Relaxed crystal structures

Ba2HfO4 (I4/mmm), relaxed in r2SCAN+U:
{"group": "I4/mmm", "cell": {"a": 4.166, "c": 13.482}, "sites": [["Hf", "2a", 0, 0, 0], ["Ba", "4e", 0, 0, 0.3524], ["O", "4c", 0, 0.5, 0], ["O", "4e", 0, 0, 0.1561]]}

Rb2UO4 (I4/mmm), relaxed in r2SCAN+U:
{"group": "I4/mmm", "cell": {"a": 4.363, "c": 13.938}, "sites": [["U", "2a", 0, 0, 0], ["Rb", "4e", 0, 0, 0.3468], ["O", "4c", 0, 0.5, 0], ["O", "4e", 0, 0, 0.1384]]}

BaLa2O4 (R-3m), relaxed in r2SCAN+U:
{"group": "R-3m", "cell": {"a": 3.926, "c": 28.074}, "sites": [["Ba", "3a", 0, 0, 0], ["La", "6c", 0, 0, 0.2222], ["O", "6c", 0, 0, 0.1348], ["O", "6c", 0, 0, 0.3893]]}

SrLa2O4 (R-3m), relaxed in r2SCAN+U:
{"group": "R-3m", "cell": {"a": 3.868, "c": 27.319}, "sites": [["Sr", "3a", 0, 0, 0], ["La", "6c", 0, 0, 0.2248], ["O", "6c", 0, 0, 0.1337], ["O", "6c", 0, 0, 0.3847]]}

Pb2ThO4 (I4/mmm), relaxed in r2SCAN+U:
{"group": "I4/mmm", "cell": {"a": 4.002, "c": 16.083}, "sites": [["Th", "2a", 0, 0, 0], ["Pb", "4e", 0, 0, 0.3406], ["O", "8g", 0, 0.5, 0.086]]}

SrBi2O4 (I4/mmm), relaxed in r2SCAN:
{"group": "I4/mmm", "cell": {"a": 3.956, "c": 16.223}, "sites": [["Sr", "2a", 0, 0, 0], ["Bi", "4e", 0, 0, 0.3421], ["O", "8g", 0, 0.5, 0.1006]]}

ThSn2O4 (I4/mmm), relaxed in r2SCAN:
{"group": "I4/mmm", "cell": {"a": 3.921, "c": 15.36}, "sites": [["Th", "2a", 0, 0, 0], ["Sn", "4e", 0, 0, 0.3365], ["O", "8g", 0, 0.5, 0.0918]]}

Pb2ThO4 (R-3m), relaxed in r2SCAN+U:
{"group": "R-3m", "cell": {"a": 3.993, "c": 29.175}, "sites": [["Th", "3a", 0, 0, 0], ["Pb", "6c", 0, 0, 0.2294], ["O", "6c", 0, 0, 0.3069], ["O", "6c", 0, 0, 0.0832]]}

Pb2ThO4 (P4/nmm), relaxed in r2SCAN+U:
{"group": "P4/nmm", "origin": 1, "cell": {"a": 3.987, "c": 16.212}, "sites": [["Th", "2c", 0, 0.5, 0.086], ["Pb", "2c", 0, 0.5, 0.7553], ["Pb", "2c", 0, 0.5, 0.4267], ["O", "2a", 0, 0, 0], ["O", "4f", 0, 0, 0.1715], ["O", "2b", 0, 0, 0.5]]}

PbLa2O4 (R-3m), relaxed in r2SCAN+U:
{"group": "R-3m", "cell": {"a": 3.883, "c": 27.261}, "sites": [["Pb", "3a", 0, 0, 0], ["La", "6c", 0, 0, 0.2246], ["O", "6c", 0, 0, 0.1341], ["O", "6c", 0, 0, 0.3873]]}

Pb2ThO4 (P42/mbc), relaxed in r2SCAN+U:
{"group": "P4_2/mbc", "cell": {"a": 9.232, "c": 7.212}, "sites": [["Th", "4d", 0, 0.5, 0.25], ["Pb", "8h", 0.1591, 0.173, 0], ["O", "8h", 0.0982, 0.6241, 0], ["O", "8g", 0.6771, 0.1771, 0.25]]}

Pb2ThO4 (I4/mmm), relaxed in r2SCAN+U:
{"group": "I4/mmm", "cell": {"a": 3.981, "c": 48.75}, "sites": [["Th", "2a", 0, 0, 0], ["Th", "4e", 0, 0, 0.4427], ["Pb", "4e", 0, 0, 0.1101], ["Pb", "4e", 0, 0, 0.3293], ["Pb", "4e", 0, 0, 0.2196], ["O", "8g", 0, 0.5, 0.0286], ["O", "8g", 0, 0.5, 0.0857], ["O", "8g", 0, 0.5, 0.1952]]}
